Relaxed surfaces of GeMg9In14S32 (P1)

Miller indices refer to the conventional cell with roughly a = 7.6 Å, b = 7.6 Å, c = 21.5 Å, alpha = 90.0°, beta = 90.2°, gamma = 90.0°. A slab's termination, or an adsorbate's site, needn't be the most stable one. Unless it was free, the lattice is the bulk crystal's, which may come from another functional.

A (001) slab (1 Ge, 14 In, 9 Mg and 32 S atoms), relaxed in r2SCAN with the first 28 atoms held:
56
Lattice="7.6124 0 0 0.0004 7.6207 0 0 0 34.4776" pbc="T T F"
Mg 7.579 5.715 12.575
S 3.813 0.133 13.785
Mg 1.922 1.913 13.844
S 3.815 3.689 13.76
S 0.038 0.135 13.887
In 5.737 1.913 13.851
S 0.039 3.681 13.891
Mg 3.885 5.714 15.134
S 1.845 1.909 16.449
In 0.076 0.018 16.47
S 5.862 1.91 16.487
In 0.075 3.799 16.47
S 1.871 5.718 16.607
S 5.879 5.718 16.615
Mg 3.826 1.917 17.852
S 0.054 3.925 19.164
In 1.945 5.714 19.197
In 5.777 5.714 19.195
S 0.055 7.51 19.169
S 3.859 3.916 19.348
S 3.859 7.519 19.319
Mg 0.053 1.912 20.54
In 3.858 0.005 21.885
In 3.858 3.839 21.937
S 2.059 5.726 21.893
S 5.657 5.726 21.891
S 2.048 1.914 22.036
S 5.668 1.914 22.035
S 3.803 7.23 7.951
S 7.611 3.974 8.087
S 0.002 7.49 8.067
S 3.807 4.027 8.439
In 1.777 5.729 8.525
In 5.833 5.734 8.514
Mg 3.785 1.741 8.931
Mg 0 1.896 9.462
S 2.094 1.818 10.86
S 5.523 1.821 10.872
S 1.967 5.701 11.09
S 5.62 5.71 11.071
In 3.796 3.855 11.199
In 3.788 7.471 11.36
Mg 0.051 5.669 23.264
S 3.858 0.101 24.534
S 0.052 0.078 24.629
S 0.052 3.644 24.563
S 3.859 3.769 24.646
In 2.022 1.92 24.707
In 5.695 1.92 24.706
Mg 3.858 5.842 26.154
Ge 0.052 7.575 26.912
In 0.053 3.857 27.08
S 1.702 1.737 27.262
S 6.014 1.732 27.263
S 1.678 5.88 27.426
S 6.039 5.876 27.425

A (100) slab (2 Ge, 28 In, 18 Mg and 64 S atoms), relaxed in r2SCAN with the first 56 atoms held:
112
Lattice="7.6124 0 0 0.0594 21.4723 0 0 0 27.9391" pbc="T T F"
S 3.796 2.617 10.99
S 7.603 2.559 10.975
S 0.053 13.355 11.004
S 3.858 13.539 11.013
In 7.604 0.01 11.113
In 3.781 5.396 11.14
In 0.075 10.661 11.129
In 3.857 16.128 11.092
S 3.814 7.951 11.237
S 0.039 8.081 11.245
S 3.857 18.835 11.228
S 7.663 18.907 11.249
Mg 0.019 4.012 12.991
S 2.008 5.384 13.02
S 5.599 5.355 13.023
Mg 1.921 8.034 13.013
In 5.736 8.041 13.013
S 1.845 10.639 13.018
S 5.861 10.677 13.018
Mg 3.825 12.042 13.011
Mg 0.052 14.73 13.018
S 2.048 16.225 13.016
S 5.667 16.225 13.016
In 1.961 18.803 13.032
In 5.752 18.803 13.032
Mg 3.797 1.36 13.078
S 1.763 21.434 13.148
S 5.95 21.435 13.148
S 3.813 7.974 14.792
S 0.037 8.076 14.791
S 3.857 18.725 14.802
Ge 7.603 0.008 14.933
In 3.778 5.435 14.912
In 0.075 10.659 14.909
In 3.857 16.074 14.926
S 7.663 19.038 14.865
S 7.602 2.415 14.981
S 0.053 13.357 15.039
S 3.858 13.508 15.031
S 3.795 2.736 15.052
S 1.698 0.023 16.701
S 5.895 0.022 16.702
In 1.909 2.692 16.818
In 5.68 2.688 16.818
S 1.974 5.249 16.83
S 5.596 5.239 16.831
Mg 7.577 6.762 16.831
Mg 3.883 9.322 16.834
S 1.87 10.795 16.831
S 5.877 10.802 16.83
In 1.944 13.384 16.835
In 5.775 13.383 16.835
S 2.058 16.081 16.825
S 5.656 16.079 16.825
Mg 3.855 20.138 16.768
Mg 0.05 17.476 16.85
S 3.859 18.504 6.837
S 3.833 7.81 6.969
S 7.632 8.264 6.972
S 7.665 19.373 6.998
S 7.605 2.007 7.308
S 3.799 3.014 7.333
S 0.05 13.052 7.344
S 3.858 13.795 7.369
In 3.857 16.275 7.636
In 3.806 5.537 7.681
In 0.043 10.553 7.692
Ge 7.665 21.301 7.91
Mg 3.857 19.727 8.874
Mg 7.595 6.99 9.044
Mg 3.866 9.112 9.045
Mg 0.051 17.779 8.974
In 1.926 2.677 9.109
In 5.668 2.674 9.11
In 1.942 13.422 9.112
In 5.775 13.422 9.115
S 1.852 5.279 9.292
S 5.745 5.27 9.308
S 1.993 10.767 9.308
S 5.725 10.773 9.329
S 1.916 16.142 9.304
S 5.797 16.143 9.305
S 1.923 21.433 9.263
S 5.793 21.433 9.263
S 3.801 2.641 18.691
S 7.6 2.631 18.686
S 3.764 7.922 18.726
S 0.083 8.113 18.75
S 0.047 13.398 18.715
S 3.86 13.46 18.708
S 3.858 18.704 18.673
S 0.052 18.92 18.709
In 7.603 0.081 18.77
In 3.858 16.03 18.798
In 3.739 5.305 18.905
In 0.112 10.737 18.891
Mg 3.794 0.629 20.01
Mg 0.04 4.761 19.972
Mg 3.806 11.329 19.98
Mg 0.055 15.441 20.009
In 5.721 8.029 20.216
Mg 1.932 8.026 20.311
In 1.964 18.794 20.284
In 5.752 18.794 20.284
S 2.06 5.616 20.819
S 5.59 5.644 20.825
S 1.794 10.434 20.808
S 5.865 10.413 20.814
S 2.1 16.424 20.838
S 5.62 16.423 20.836
S 1.796 21.169 20.824
S 5.914 21.17 20.822
